Relaxed structures from a DFT study of the reaction La-O-H* + Hf(NMe2)4 → La-O-Hf(NMe2)3* + HNMe2 (next cycle's ligand exchange; following O-H* + LaCp3 → O-La(C5H5)2* + CpH and then O-La(C5H5)2* + H2O → O-La(C5H5)(OH)* + CpH and then O-La(C5H5)(OH)* + H2O → O-La(OH)2* + CpH; the grafted La is bonded to two O and two OH of the surface) on α-cristobalite SiO2(101) with 4.9 single silanols per nm²

They can include metastable forms and reference structures, such as a clean host or a free molecule. Learned potentials proposed many of the starting structures, and made any amorphous part.

A slab (C6H34HfLaN3O66Si32), relaxed in r2SCAN+rVV10 with the first 40 atoms held:
143
Lattice="12.8567 0 0 -2.0524 12.6918 0 0 0 27.5" pbc="T T F"
H 7.08 2.814 6
H 3.353 5.987 6
H -0.375 9.16 6
H 8.755 12.333 6
H 1.73 0.184 6.474
H 10.859 3.357 6.474
H 7.132 6.53 6.474
H 3.405 9.703 6.474
O 5.86 1.102 7.332
O 2.133 4.275 7.332
O 11.262 7.448 7.332
O 7.535 10.621 7.332
Si 6.589 2.542 7.355
Si 2.862 5.715 7.355
Si -0.866 8.888 7.355
Si 8.264 12.061 7.355
Si 2.254 0.294 7.843
O 9.266 0.518 7.774
Si 11.383 3.467 7.843
O 5.539 3.691 7.774
Si 7.656 6.64 7.843
O 1.812 6.864 7.774
Si 3.929 9.813 7.843
O 10.942 10.037 7.774
O 0 2.816 7.898
O 9.129 5.989 7.898
O 5.402 9.162 7.898
O 1.675 12.335 7.898
Si 5.232 0.017 8.345
O 2.383 1.84 8.29
Si 1.505 3.19 8.345
O 11.512 5.013 8.29
Si 10.634 6.363 8.345
O 7.785 8.186 8.29
Si 6.907 9.536 8.345
O 4.058 11.358 8.29
O 7.806 2.577 8.414
O 4.078 5.75 8.414
O 0.351 8.923 8.414
O 9.48 12.096 8.414
Si 9.109 1.722 8.849
Si 5.379 4.892 8.846
Si 10.774 11.237 8.848
O 10.408 2.679 8.862
O 6.678 5.852 8.861
Si 1.65 8.063 8.853
O 2.951 9.021 8.864
O -0.774 12.186 8.868
O 5.265 0.639 9.832
O 1.539 3.79 9.848
O 10.684 7.031 9.808
O 6.879 10.177 9.834
O 5.202 4.288 10.327
O 1.459 7.476 10.346
O 10.515 10.653 10.331
O 8.952 1.158 10.354
O 9.189 5.348 11.138
Si 9.987 6.755 11.225
Si 4.554 0.449 11.263
O 0.089 2.134 11.287
Si 0.902 3.541 11.309
O 5.409 8.586 11.312
Si 6.229 9.981 11.301
O 1.719 11.717 11.266
O 3.571 1.685 11.558
O -0.123 4.757 11.626
O 8.956 7.95 11.56
O 5.268 11.215 11.693
Si 9.41 1.408 11.887
Si 5.665 4.544 11.855
Si 1.924 7.69 11.884
Si 11.036 10.822 11.851
O -0.352 10.175 11.983
O 7.143 3.937 12.123
O 3.387 7.072 12.147
O 10.859 0.766 12.202
O 9.549 2.982 12.235
O 5.8 6.125 12.153
O 2.031 9.26 12.246
Si 8.685 4.343 12.31
Si 1.165 10.617 12.32
O -1.693 12.376 12.262
O 5.694 0.474 12.429
Si 12.426 1.084 12.408
O 11.129 6.737 12.369
Si 4.931 7.466 12.388
O 7.43 9.951 12.395
O 2.016 3.535 12.479
Si -0.391 5.9 12.738
Si 8.731 9.053 12.719
O 8.32 0.699 12.837
Si 3.394 2.716 12.83
O 4.617 3.802 12.817
O 0.858 6.92 12.832
O 10.014 10.034 12.836
Si 5.017 12.343 12.839
O 8.924 5.107 13.74
O 1.301 11.329 13.762
O -0.18 1.701 13.901
O 5.146 8.011 13.902
H 9.836 5.074 14.066
O 8.404 8.294 14.13
H 0.742 1.688 14.195
O 3.354 1.933 14.205
O -0.764 5.208 14.171
H 8.642 7.357 14.171
H 6.065 8.145 14.162
O 4.717 11.858 14.317
H -0.327 4.376 14.378
H 1.163 10.991 14.699
H 8.144 12.455 15.004
La 4.796 0.338 15.145
H 9.991 2.789 15.053
H 8.366 10.691 15.117
H 6.02 11.504 15.319
H 8.245 2.781 15.354
C 8.064 11.589 15.659
C 9.221 2.901 15.83
H 6.781 9.338 16.137
N 6.672 11.455 16.14
H 9.278 3.929 16.214
O 1.526 11.456 16.225
H 8.745 11.723 16.503
O 6.305 1.015 16.746
H 11.52 1.92 16.768
C 6.445 10.148 16.789
N 9.413 1.927 16.891
H 5.381 10.023 16.992
H 1.392 10.909 16.998
Hf 8.01 0.54 17.329
C 10.717 2.081 17.502
H 6.997 10.093 17.729
H 10.849 3.09 17.919
H 10.86 1.37 18.32
H 7.995 12.17 19.192
N 5.929 12.587 19.248
H 5.933 0.13 19.624
C 7.151 12.15 19.892
C 4.786 12.49 20.135
H 7.064 11.117 20.26
H 4.629 11.455 20.473
H 9.474 0.092 20.748
H 6.97 0.418 21.032

A slab (C6H34HfLaN3O66Si32), relaxed in r2SCAN+rVV10 with the first 40 atoms held:
143
Lattice="12.8567 0 0 -2.0524 12.6918 0 0 0 27.5" pbc="T T F"
H 7.08 2.814 6
H 3.353 5.987 6
H -0.375 9.16 6
H 8.755 12.333 6
H 1.73 0.184 6.474
H 10.859 3.357 6.474
H 7.132 6.53 6.474
H 3.405 9.703 6.474
O 5.86 1.102 7.332
O 2.133 4.275 7.332
O 11.262 7.448 7.332
O 7.535 10.621 7.332
Si 6.589 2.542 7.355
Si 2.862 5.715 7.355
Si -0.866 8.888 7.355
Si 8.264 12.061 7.355
Si 2.254 0.294 7.843
O 9.266 0.518 7.774
Si 11.383 3.467 7.843
O 5.539 3.691 7.774
Si 7.656 6.64 7.843
O 1.812 6.864 7.774
Si 3.929 9.813 7.843
O 10.942 10.037 7.774
O 0 2.816 7.898
O 9.129 5.989 7.898
O 5.402 9.162 7.898
O 1.675 12.335 7.898
Si 5.232 0.017 8.345
O 2.383 1.84 8.29
Si 1.505 3.19 8.345
O 11.512 5.013 8.29
Si 10.634 6.363 8.345
O 7.785 8.186 8.29
Si 6.907 9.536 8.345
O 4.058 11.358 8.29
O 7.806 2.577 8.414
O 4.078 5.75 8.414
O 0.351 8.923 8.414
O 9.48 12.096 8.414
Si 5.38 4.895 8.848
Si 10.774 11.233 8.849
Si 9.109 1.726 8.856
O 10.414 2.671 8.862
O 6.676 5.855 8.861
Si 1.649 8.062 8.854
O 2.949 9.024 8.864
O -0.773 12.184 8.867
O 1.498 3.802 9.845
O 10.679 7.035 9.794
O 6.92 10.186 9.828
O 5.272 0.61 9.851
O 5.198 4.318 10.339
O 10.526 10.629 10.326
O 8.924 1.203 10.376
O 1.47 7.481 10.354
O 9.237 5.325 11.18
Si 9.984 6.753 11.214
O 5.408 8.543 11.204
Si 4.534 0.44 11.268
O 0.073 2.164 11.322
Si 0.858 3.588 11.317
Si 6.251 9.921 11.263
O 1.667 11.731 11.286
O 8.931 7.956 11.481
O 3.595 1.701 11.565
O 5.25 11.147 11.636
O -0.147 4.805 11.661
Si 9.388 1.458 11.912
Si 5.696 4.552 11.862
Si 1.915 7.696 11.896
Si 10.988 10.813 11.862
O 7.159 3.946 12.121
O -0.391 10.183 12.059
O 10.825 0.774 12.185
O 5.793 6.131 12.217
O 3.391 7.11 12.178
O 2.015 9.276 12.244
O -1.742 12.374 12.233
O 11.157 6.851 12.316
Si 1.13 10.617 12.333
Si 12.393 1.092 12.415
O 9.505 2.992 12.354
O 2.023 3.587 12.44
Si 8.699 4.419 12.446
Si 4.942 7.489 12.352
O 7.381 9.874 12.42
O 5.673 0.399 12.463
Si 8.713 8.982 12.709
Si 5.033 12.305 12.722
O 8.283 0.667 12.82
Si 3.377 2.766 12.802
O 4.631 3.809 12.821
Si -0.425 5.963 12.773
O 9.958 10.015 12.828
O 0.877 6.929 12.862
O 8.912 5.213 13.798
O 5.216 8.183 13.813
O 1.346 11.324 13.786
O -0.237 1.65 13.92
H 8.65 7.159 13.991
O 8.413 8.114 14.054
H 6.155 8.212 14.052
H 0.662 1.893 14.173
O 3.291 1.987 14.184
O -0.774 5.346 14.228
O 4.75 11.668 14.222
H 11.124 5.212 14.326
H 4.858 10.713 14.319
H 1.105 10.974 14.669
H 10.343 0.656 14.839
H 5.601 4.413 14.982
H 7.965 4.977 15.025
La 4.691 0.479 15.149
H 5.843 6.147 15.261
H 11.082 3.012 15.373
H 8.936 0.01 15.699
C 5.99 5.15 15.684
C 9.819 0.644 15.799
N 7.423 4.899 15.95
O 6.21 1.761 16.207
N 9.433 1.977 16.214
C 10.565 2.882 16.329
H 7.833 6.94 16.355
O 1.561 11.675 16.372
H 10.496 0.187 16.534
H 5.42 5.084 16.615
Hf 7.687 2.811 16.714
H 10.234 3.88 16.656
C 7.98 5.958 16.815
H 9.051 5.803 16.947
H 11.298 2.527 17.067
H 1.213 11.28 17.171
H 7.497 5.937 17.793
H 5.532 3.11 18.728
N 7.636 3.125 18.714
H 9.704 3.126 19.076
C 6.372 3.199 19.422
C 8.761 3.204 19.621
H 6.266 4.154 19.958
H 6.274 2.395 20.165
H 8.767 4.154 20.174
H 8.739 2.395 20.366

A slab (C6H34HfLaN3O66Si32), relaxed in r2SCAN+rVV10 with the first 40 atoms held:
143
Lattice="12.8567 0 0 -2.0524 12.6918 0 0 0 27.5" pbc="T T F"
H 7.08 2.814 6
H 3.353 5.987 6
H -0.375 9.16 6
H 8.755 12.333 6
H 1.73 0.184 6.474
H 10.859 3.357 6.474
H 7.132 6.53 6.474
H 3.405 9.703 6.474
O 5.86 1.102 7.332
O 2.133 4.275 7.332
O 11.262 7.448 7.332
O 7.535 10.621 7.332
Si 6.589 2.542 7.355
Si 2.862 5.715 7.355
Si -0.866 8.888 7.355
Si 8.264 12.061 7.355
Si 2.254 0.294 7.843
O 9.266 0.518 7.774
Si 11.383 3.467 7.843
O 5.539 3.691 7.774
Si 7.656 6.64 7.843
O 1.812 6.864 7.774
Si 3.929 9.813 7.843
O 10.942 10.037 7.774
O 0 2.816 7.898
O 9.129 5.989 7.898
O 5.402 9.162 7.898
O 1.675 12.335 7.898
Si 5.232 0.017 8.345
O 2.383 1.84 8.29
Si 1.505 3.19 8.345
O 11.512 5.013 8.29
Si 10.634 6.363 8.345
O 7.785 8.186 8.29
Si 6.907 9.536 8.345
O 4.058 11.358 8.29
O 7.806 2.577 8.414
O 4.078 5.75 8.414
O 0.351 8.923 8.414
O 9.48 12.096 8.414
Si 9.109 1.721 8.848
O 10.407 2.679 8.864
Si 5.379 4.895 8.853
O 6.681 5.85 8.862
Si 1.649 8.065 8.854
O 2.954 9.018 8.863
Si 10.779 11.236 8.854
O -0.777 12.193 8.863
O 5.246 0.636 9.836
O 1.529 3.816 9.832
O 10.647 6.992 9.83
O 6.916 10.187 9.823
O 8.938 1.143 10.347
O 1.448 7.488 10.348
O 10.568 10.654 10.346
O 5.196 4.337 10.354
Si 4.502 0.417 11.248
O 0.033 2.174 11.238
O 5.438 8.522 11.214
O 1.632 11.718 11.242
Si 0.847 3.578 11.271
O 9.166 5.351 11.263
Si 9.968 6.758 11.268
Si 6.233 9.931 11.255
O 3.576 1.688 11.584
O -0.164 4.805 11.581
O 8.957 7.976 11.592
O 5.201 11.126 11.609
Si 9.389 1.366 11.885
Si 5.629 4.563 11.898
Si 1.901 7.731 11.885
Si 11.049 10.857 11.882
O 3.371 7.11 12.145
O -0.359 10.215 12.131
O 10.851 0.764 12.193
O 7.096 3.951 12.174
O 2.022 9.292 12.246
O -1.687 12.428 12.24
O 9.475 2.929 12.267
O 5.763 6.135 12.272
O 5.655 0.356 12.414
Si 12.412 1.122 12.381
O 1.962 3.569 12.436
Si 8.645 4.307 12.396
O 11.119 6.766 12.406
Si 4.912 7.5 12.364
O 7.381 9.942 12.393
Si 1.176 10.674 12.43
Si -0.399 5.916 12.736
Si 8.715 9.093 12.74
Si 5 12.277 12.724
O 8.318 0.564 12.792
Si 3.323 2.751 12.813
O 4.541 3.833 12.827
O 0.851 6.936 12.834
O 9.969 10.105 12.834
O 5.121 8.23 13.817
O -0.172 1.784 13.851
O 8.898 4.967 13.872
O 1.446 11.323 13.853
H 0.756 1.772 14.13
H 6.032 8.225 14.144
O 3.168 1.981 14.195
H 9.816 4.932 14.178
O -0.727 5.173 14.153
O 8.373 8.357 14.157
H 4.704 10.598 14.17
O 4.734 11.566 14.193
H -0.339 4.299 14.279
H 8.721 7.467 14.279
O 6.389 1.763 14.691
H 5.547 4.77 14.948
La 4.632 0.407 14.996
H 10.272 0.627 15.249
H 6.684 6.059 15.377
H 1.525 10.686 15.453
H 6.629 12.639 15.612
C 6.016 5.287 15.787
C 9.518 0.507 16.039
Hf 7.142 2.389 16.297
H 10.948 2.717 16.258
H 5.224 5.802 16.351
O 1.824 10.959 16.36
N 9.075 1.792 16.556
N 6.738 4.35 16.618
H 2.131 10.176 16.822
H 7.916 12.582 16.832
C 10.192 2.572 17.044
H 4.179 2.571 17.144
N 5.757 1.19 17.403
H 9.866 3.561 17.377
H 8.066 5.754 17.499
H 3.677 1.004 17.836
C 4.483 1.762 17.819
C 7.328 4.985 17.777
H 10.696 2.081 17.89
H 5.046 12.359 17.957
C 6.161 0.113 18.298
H 3.35 12.01 18.34
H 7.845 4.25 18.408
H 6.568 5.471 18.406
H 4.516 2.189 18.832
H 6.314 0.465 19.328
